Relaxed crystal structures

Zr23IrN12 (Pmm2), relaxed in r2SCAN:
{"group": "Pmm2", "cell": {"a": 7.649, "b": 9.854, "c": 7.604}, "sites": [["Zr", "1a", 0, 0, 0], ["Zr", "1a", 0, 0, 0.4076], ["Zr", "1c", 0.5, 0, 0.5026], ["Zr", "2f", 0.2037, 0.5, 0.7007], ["Zr", "2f", 0.2966, 0.5, 0.1971], ["Zr", "2g", 0, 0.3322, 0.405], ["Zr", "2g", 0, 0.3319, 0.9975], ["Zr", "2h", 0.5, 0.3346, 0.8998], ["Zr", "2h", 0.5, 0.3368, 0.4917], ["Zr", "4i", 0.206, 0.1663, 0.7076], ["Zr", "4i", 0.2957, 0.1637, 0.1906], ["Ir", "1c", 0.5, 0, 0.9129], ["N", "1a", 0, 0, 0.7078], ["N", "1b", 0, 0.5, 0.2019], ["N", "1c", 0.5, 0, 0.193], ["N", "1d", 0.5, 0.5, 0.6974], ["N", "2g", 0, 0.1675, 0.2072], ["N", "2g", 0, 0.3322, 0.7018], ["N", "2h", 0.5, 0.1624, 0.6976], ["N", "2h", 0.5, 0.3291, 0.1948]]}

PdZr23N12 (Pmm2), no spin, relaxed in r2SCAN:
{"group": "Pmm2", "cell": {"a": 7.639, "b": 9.877, "c": 7.651}, "sites": [["Zr", "1a", 0, 0, 0], ["Zr", "1a", 0, 0, 0.4073], ["Zr", "1c", 0.5, 0, 0.51], ["Zr", "2f", 0.203, 0.5, 0.6984], ["Zr", "2f", 0.2967, 0.5, 0.1943], ["Zr", "2g", 0, 0.3323, 0.4028], ["Zr", "2g", 0, 0.3311, 0.996], ["Zr", "2h", 0.5, 0.3359, 0.8966], ["Zr", "2h", 0.5, 0.3385, 0.4877], ["Zr", "4i", 0.2046, 0.1678, 0.7034], ["Zr", "4i", 0.2964, 0.1623, 0.1955], ["Pd", "1c", 0.5, 0, 0.9054], ["N", "1a", 0, 0, 0.7083], ["N", "1b", 0, 0.5, 0.1988], ["N", "1c", 0.5, 0, 0.203], ["N", "1d", 0.5, 0.5, 0.6952], ["N", "2g", 0, 0.1676, 0.205], ["N", "2g", 0, 0.3326, 0.6995], ["N", "2h", 0.5, 0.17, 0.6905], ["N", "2h", 0.5, 0.3282, 0.1904]]}

RhZr23N12 (Pmm2), no spin, relaxed in r2SCAN:
{"group": "Pmm2", "cell": {"a": 7.648, "b": 9.861, "c": 7.615}, "sites": [["Zr", "1a", 0, 0, 0], ["Zr", "1a", 0, 0, 0.4073], ["Zr", "1c", 0.5, 0, 0.5065], ["Zr", "2f", 0.2035, 0.5, 0.6997], ["Zr", "2f", 0.2965, 0.5, 0.1957], ["Zr", "2g", 0, 0.332, 0.404], ["Zr", "2g", 0, 0.3313, 0.9967], ["Zr", "2h", 0.5, 0.3352, 0.8983], ["Zr", "2h", 0.5, 0.3374, 0.4901], ["Zr", "4i", 0.2056, 0.1668, 0.7061], ["Zr", "4i", 0.2962, 0.1629, 0.1916], ["Rh", "1c", 0.5, 0, 0.9072], ["N", "1a", 0, 0, 0.7077], ["N", "1b", 0, 0.5, 0.2007], ["N", "1c", 0.5, 0, 0.1945], ["N", "1d", 0.5, 0.5, 0.6963], ["N", "2g", 0, 0.1676, 0.2062], ["N", "2g", 0, 0.3324, 0.701], ["N", "2h", 0.5, 0.165, 0.6949], ["N", "2h", 0.5, 0.3286, 0.1931]]}

FeZr23N12 (Pmm2), relaxed in r2SCAN:
{"group": "Pmm2", "cell": {"a": 7.649, "b": 9.868, "c": 7.599}, "sites": [["Fe", "1a", 0, 0, 0], ["Zr", "1a", 0, 0, 0.3992], ["Zr", "1c", 0.5, 0, 0.4933], ["Zr", "1c", 0.5, 0, 0.9003], ["Zr", "2f", 0.2032, 0.5, 0.7012], ["Zr", "2f", 0.296, 0.5, 0.1995], ["Zr", "2g", 0, 0.3347, 0.4072], ["Zr", "2g", 0, 0.3345, 0.9993], ["Zr", "2h", 0.5, 0.3323, 0.4952], ["Zr", "2h", 0.5, 0.3326, 0.9023], ["Zr", "4i", 0.203, 0.1632, 0.7067], ["Zr", "4i", 0.2934, 0.166, 0.1931], ["N", "1a", 0, 0, 0.7135], ["N", "1b", 0, 0.5, 0.202], ["N", "1c", 0.5, 0, 0.194], ["N", "1d", 0.5, 0.5, 0.6978], ["N", "2g", 0, 0.162, 0.196], ["N", "2g", 0, 0.3304, 0.7042], ["N", "2h", 0.5, 0.1669, 0.6955], ["N", "2h", 0.5, 0.3321, 0.1985]]}

FeZr23N12 (Pmm2), relaxed in PBEsol:
{"group": "Pmm2", "cell": {"a": 7.588, "b": 9.768, "c": 7.517}, "sites": [["Fe", "1a", 0, 0, 0], ["Zr", "1a", 0, 0, 0.3961], ["Zr", "1c", 0.5, 0, 0.4893], ["Zr", "1c", 0.5, 0, 0.8968], ["Zr", "2f", 0.2035, 0.5, 0.6963], ["Zr", "2f", 0.2955, 0.5, 0.1954], ["Zr", "2g", 0, 0.3338, 0.4025], ["Zr", "2g", 0, 0.334, 0.9944], ["Zr", "2h", 0.5, 0.3321, 0.4907], ["Zr", "2h", 0.5, 0.3326, 0.8984], ["Zr", "4i", 0.2031, 0.1629, 0.7047], ["Zr", "4i", 0.2929, 0.1656, 0.1881], ["N", "1a", 0, 0, 0.7164], ["N", "1b", 0, 0.5, 0.1979], ["N", "1c", 0.5, 0, 0.1906], ["N", "1d", 0.5, 0.5, 0.6934], ["N", "2g", 0, 0.16, 0.1893], ["N", "2g", 0, 0.3304, 0.6991], ["N", "2h", 0.5, 0.1669, 0.6913], ["N", "2h", 0.5, 0.3321, 0.1944]]}

CrZr23N12 (Pmm2), relaxed in r2SCAN:
{"group": "Pmm2", "cell": {"a": 7.649, "b": 9.867, "c": 7.606}, "sites": [["Cr", "1a", 0, 0, 0], ["Zr", "1a", 0, 0, 0.4041], ["Zr", "1c", 0.5, 0, 0.4976], ["Zr", "1c", 0.5, 0, 0.9062], ["Zr", "2f", 0.2033, 0.5, 0.7045], ["Zr", "2f", 0.2957, 0.5, 0.2034], ["Zr", "2g", 0, 0.3334, 0.0017], ["Zr", "2g", 0, 0.3335, 0.4083], ["Zr", "2h", 0.5, 0.3325, 0.499], ["Zr", "2h", 0.5, 0.3324, 0.9062], ["Zr", "4i", 0.203, 0.1642, 0.7092], ["Zr", "4i", 0.295, 0.1667, 0.1983], ["N", "1a", 0, 0, 0.7161], ["N", "1b", 0, 0.5, 0.2051], ["N", "1c", 0.5, 0, 0.1994], ["N", "1d", 0.5, 0.5, 0.7022], ["N", "2g", 0, 0.1605, 0.1994], ["N", "2g", 0, 0.3312, 0.706], ["N", "2h", 0.5, 0.1668, 0.6997], ["N", "2h", 0.5, 0.3327, 0.2023]]}

Zr23TaN12 (Pmm2), relaxed in r2SCAN:
{"group": "Pmm2", "cell": {"a": 7.656, "b": 9.883, "c": 7.611}, "sites": [["Zr", "1a", 0, 0, 0], ["Zr", "1a", 0, 0, 0.4078], ["Zr", "1c", 0.5, 0, 0.4971], ["Zr", "2f", 0.2046, 0.5, 0.7049], ["Zr", "2f", 0.2964, 0.5, 0.2041], ["Zr", "2g", 0, 0.3328, 0.4085], ["Zr", "2g", 0, 0.334, 0.0002], ["Zr", "2h", 0.5, 0.3314, 0.5012], ["Zr", "2h", 0.5, 0.3322, 0.9082], ["Zr", "4i", 0.205, 0.1654, 0.7078], ["Zr", "4i", 0.2962, 0.166, 0.1985], ["Ta", "1c", 0.5, 0, 0.9052], ["N", "1a", 0, 0, 0.7043], ["N", "1b", 0, 0.5, 0.2057], ["N", "1c", 0.5, 0, 0.1931], ["N", "1d", 0.5, 0.5, 0.7039], ["N", "2g", 0, 0.1668, 0.205], ["N", "2g", 0, 0.3329, 0.7045], ["N", "2h", 0.5, 0.1617, 0.7069], ["N", "2h", 0.5, 0.3329, 0.2046]]}

Zr23TcN12 (Pmm2), no spin, relaxed in r2SCAN:
{"group": "Pmm2", "cell": {"a": 7.645, "b": 9.866, "c": 7.589}, "sites": [["Zr", "1a", 0, 0, 0], ["Zr", "1a", 0, 0, 0.4078], ["Zr", "1c", 0.5, 0, 0.499], ["Zr", "2f", 0.2038, 0.5, 0.7017], ["Zr", "2f", 0.2963, 0.5, 0.1991], ["Zr", "2g", 0, 0.3319, 0.4066], ["Zr", "2g", 0, 0.3331, 0.9985], ["Zr", "2h", 0.5, 0.335, 0.9027], ["Zr", "2h", 0.5, 0.3339, 0.4957], ["Zr", "4i", 0.207, 0.1652, 0.7104], ["Zr", "4i", 0.2965, 0.1646, 0.1908], ["Tc", "1c", 0.5, 0, 0.907], ["N", "1a", 0, 0, 0.7059], ["N", "1b", 0, 0.5, 0.2044], ["N", "1c", 0.5, 0, 0.191], ["N", "1d", 0.5, 0.5, 0.6982], ["N", "2g", 0, 0.1668, 0.2061], ["N", "2g", 0, 0.3322, 0.703], ["N", "2h", 0.5, 0.163, 0.7005], ["N", "2h", 0.5, 0.3308, 0.1987]]}

AuZr23N12 (Pmm2), no spin, relaxed in r2SCAN:
{"group": "Pmm2", "cell": {"a": 7.591, "b": 9.922, "c": 7.726}, "sites": [["Zr", "1a", 0, 0, 0], ["Zr", "1a", 0, 0, 0.4089], ["Zr", "1c", 0.5, 0, 0.5197], ["Zr", "2f", 0.2014, 0.5, 0.6988], ["Zr", "2f", 0.2964, 0.5, 0.186], ["Zr", "2g", 0, 0.332, 0.4011], ["Zr", "2g", 0, 0.3314, 0.9947], ["Zr", "2h", 0.5, 0.3352, 0.8947], ["Zr", "2h", 0.5, 0.3432, 0.4845], ["Zr", "4i", 0.2049, 0.168, 0.7028], ["Zr", "4i", 0.2961, 0.163, 0.1912], ["Au", "1c", 0.5, 0, 0.9132], ["N", "1a", 0, 0, 0.7094], ["N", "1b", 0, 0.5, 0.1982], ["N", "1c", 0.5, 0, 0.2427], ["N", "1d", 0.5, 0.5, 0.6913], ["N", "2g", 0, 0.167, 0.2035], ["N", "2g", 0, 0.3318, 0.6983], ["N", "2h", 0.5, 0.1847, 0.664], ["N", "2h", 0.5, 0.3282, 0.1885]]}

Zr23RuN12 (Pmm2), relaxed in r2SCAN:
{"group": "Pmm2", "cell": {"a": 7.643, "b": 9.86, "c": 7.598}, "sites": [["Zr", "1a", 0, 0, 0], ["Zr", "1a", 0, 0, 0.4089], ["Zr", "1c", 0.5, 0, 0.5047], ["Zr", "2f", 0.2036, 0.5, 0.7022], ["Zr", "2f", 0.2966, 0.5, 0.1997], ["Zr", "2g", 0, 0.3319, 0.4069], ["Zr", "2g", 0, 0.3322, 0.9995], ["Zr", "2h", 0.5, 0.3348, 0.9025], ["Zr", "2h", 0.5, 0.3359, 0.4951], ["Zr", "4i", 0.2063, 0.1661, 0.7099], ["Zr", "4i", 0.2964, 0.164, 0.1923], ["Ru", "1c", 0.5, 0, 0.9139], ["N", "1a", 0, 0, 0.7075], ["N", "1b", 0, 0.5, 0.2044], ["N", "1c", 0.5, 0, 0.1965], ["N", "1d", 0.5, 0.5, 0.6994], ["N", "2g", 0, 0.167, 0.2077], ["N", "2g", 0, 0.3323, 0.7037], ["N", "2h", 0.5, 0.163, 0.7007], ["N", "2h", 0.5, 0.3295, 0.1981]]}

MnZr23N12 (Pmm2), relaxed in r2SCAN:
{"group": "Pmm2", "cell": {"a": 7.647, "b": 9.874, "c": 7.618}, "sites": [["Mn", "1a", 0, 0, 0], ["Zr", "1a", 0, 0, 0.4012], ["Zr", "1c", 0.5, 0, 0.4952], ["Zr", "1c", 0.5, 0, 0.9024], ["Zr", "2f", 0.2033, 0.5, 0.7018], ["Zr", "2f", 0.296, 0.5, 0.201], ["Zr", "2g", 0, 0.3337, 0.0003], ["Zr", "2g", 0, 0.3348, 0.408], ["Zr", "2h", 0.5, 0.3324, 0.4969], ["Zr", "2h", 0.5, 0.3325, 0.9042], ["Zr", "4i", 0.2028, 0.1635, 0.7061], ["Zr", "4i", 0.2947, 0.1666, 0.1965], ["N", "1a", 0, 0, 0.7104], ["N", "1b", 0, 0.5, 0.2024], ["N", "1c", 0.5, 0, 0.1962], ["N", "1d", 0.5, 0.5, 0.7001], ["N", "2g", 0, 0.1622, 0.1977], ["N", "2g", 0, 0.3311, 0.7049], ["N", "2h", 0.5, 0.1669, 0.6973], ["N", "2h", 0.5, 0.3325, 0.2004]]}

HfZr23N12 (Pmm2), relaxed in r2SCAN:
{"group": "Pmm2", "cell": {"a": 7.658, "b": 9.903, "c": 7.645}, "sites": [["Hf", "1a", 0, 0, 0], ["Zr", "1a", 0, 0, 0.4078], ["Zr", "1c", 0.5, 0, 0.4993], ["Zr", "1c", 0.5, 0, 0.9068], ["Zr", "2f", 0.2036, 0.5, 0.7023], ["Zr", "2f", 0.2961, 0.5, 0.2026], ["Zr", "2g", 0, 0.3326, 0.4057], ["Zr", "2g", 0, 0.3329, 0.9987], ["Zr", "2h", 0.5, 0.3333, 0.499], ["Zr", "2h", 0.5, 0.3336, 0.9062], ["Zr", "4i", 0.2036, 0.1665, 0.7037], ["Zr", "4i", 0.2964, 0.1666, 0.2019], ["N", "1a", 0, 0, 0.7064], ["N", "1b", 0, 0.5, 0.2024], ["N", "1c", 0.5, 0, 0.203], ["N", "1d", 0.5, 0.5, 0.7023], ["N", "2g", 0, 0.1644, 0.2007], ["N", "2g", 0, 0.3334, 0.7022], ["N", "2h", 0.5, 0.1667, 0.7025], ["N", "2h", 0.5, 0.3333, 0.2026]]}

Zr23NbN12 (Pmm2), relaxed in r2SCAN:
{"group": "Pmm2", "cell": {"a": 7.653, "b": 9.887, "c": 7.618}, "sites": [["Zr", "1a", 0, 0, 0], ["Zr", "1a", 0, 0, 0.4075], ["Zr", "1c", 0.5, 0, 0.4985], ["Zr", "2f", 0.2043, 0.5, 0.7043], ["Zr", "2f", 0.2964, 0.5, 0.2029], ["Zr", "2g", 0, 0.3327, 0.408], ["Zr", "2g", 0, 0.3338, 0.9997], ["Zr", "2h", 0.5, 0.3323, 0.4998], ["Zr", "2h", 0.5, 0.3327, 0.907], ["Zr", "4i", 0.2053, 0.1655, 0.707], ["Zr", "4i", 0.2964, 0.1659, 0.1984], ["Nb", "1c", 0.5, 0, 0.9055], ["N", "1a", 0, 0, 0.7043], ["N", "1b", 0, 0.5, 0.205], ["N", "1c", 0.5, 0, 0.1963], ["N", "1d", 0.5, 0.5, 0.7029], ["N", "2g", 0, 0.1668, 0.2045], ["N", "2g", 0, 0.3329, 0.7039], ["N", "2h", 0.5, 0.1639, 0.7043], ["N", "2h", 0.5, 0.3327, 0.2032]]}

PtZr23N12 (Pmm2), relaxed in r2SCAN:
{"group": "Pmm2", "cell": {"a": 7.644, "b": 9.867, "c": 7.639}, "sites": [["Pt", "1a", 0, 0, 0], ["Zr", "1a", 0, 0, 0.4022], ["Zr", "1c", 0.5, 0, 0.5025], ["Zr", "1c", 0.5, 0, 0.9091], ["Zr", "2f", 0.2033, 0.5, 0.7151], ["Zr", "2f", 0.2968, 0.5, 0.2106], ["Zr", "2g", 0, 0.3354, 0.0125], ["Zr", "2g", 0, 0.3383, 0.4218], ["Zr", "2h", 0.5, 0.3324, 0.5066], ["Zr", "2h", 0.5, 0.3315, 0.9135], ["Zr", "4i", 0.2041, 0.1628, 0.7161], ["Zr", "4i", 0.2952, 0.1673, 0.205], ["N", "1a", 0, 0, 0.7119], ["N", "1b", 0, 0.5, 0.2139], ["N", "1c", 0.5, 0, 0.2011], ["N", "1d", 0.5, 0.5, 0.7103], ["N", "2g", 0, 0.1678, 0.2179], ["N", "2g", 0, 0.3285, 0.7187], ["N", "2h", 0.5, 0.1678, 0.7036], ["N", "2h", 0.5, 0.3324, 0.2097]]}

AgZr23N12 (Pmm2), no spin, relaxed in r2SCAN:
{"group": "Pmm2", "cell": {"a": 7.602, "b": 9.91, "c": 7.716}, "sites": [["Zr", "1a", 0, 0, 0], ["Zr", "1a", 0, 0, 0.4093], ["Zr", "1c", 0.5, 0, 0.5131], ["Zr", "2f", 0.2024, 0.5, 0.7001], ["Zr", "2f", 0.2973, 0.5, 0.1933], ["Zr", "2g", 0, 0.3325, 0.4036], ["Zr", "2g", 0, 0.3314, 0.9971], ["Zr", "2h", 0.5, 0.3358, 0.8988], ["Zr", "2h", 0.5, 0.3396, 0.4893], ["Zr", "4i", 0.2044, 0.1684, 0.7034], ["Zr", "4i", 0.297, 0.1633, 0.1987], ["Ag", "1c", 0.5, 0, 0.9115], ["N", "1a", 0, 0, 0.7091], ["N", "1b", 0, 0.5, 0.1999], ["N", "1c", 0.5, 0, 0.2296], ["N", "1d", 0.5, 0.5, 0.6952], ["N", "2g", 0, 0.1673, 0.2052], ["N", "2g", 0, 0.3323, 0.7004], ["N", "2h", 0.5, 0.1772, 0.6792], ["N", "2h", 0.5, 0.3298, 0.1918]]}

MnZr23N12 (Pmm2), no spin, relaxed in r2SCAN:
{"group": "Pmm2", "cell": {"a": 7.651, "b": 9.851, "c": 7.565}, "sites": [["Mn", "1a", 0, 0, 0.0039], ["Zr", "1a", 0, 0, 0.4017], ["Zr", "1c", 0.5, 0, 0.4951], ["Zr", "1c", 0.5, 0, 0.9024], ["Zr", "2f", 0.2035, 0.5, 0.7031], ["Zr", "2f", 0.2958, 0.5, 0.2014], ["Zr", "2g", 0, 0.335, 0.0005], ["Zr", "2g", 0, 0.333, 0.4071], ["Zr", "2h", 0.5, 0.3316, 0.4963], ["Zr", "2h", 0.5, 0.3327, 0.9042], ["Zr", "4i", 0.2029, 0.1632, 0.7132], ["Zr", "4i", 0.2925, 0.165, 0.1917], ["N", "1a", 0, 0, 0.7245], ["N", "1b", 0, 0.5, 0.2047], ["N", "1c", 0.5, 0, 0.1968], ["N", "1d", 0.5, 0.5, 0.6983], ["N", "2g", 0, 0.1593, 0.1959], ["N", "2g", 0, 0.33, 0.7045], ["N", "2h", 0.5, 0.167, 0.6966], ["N", "2h", 0.5, 0.3321, 0.1997]]}
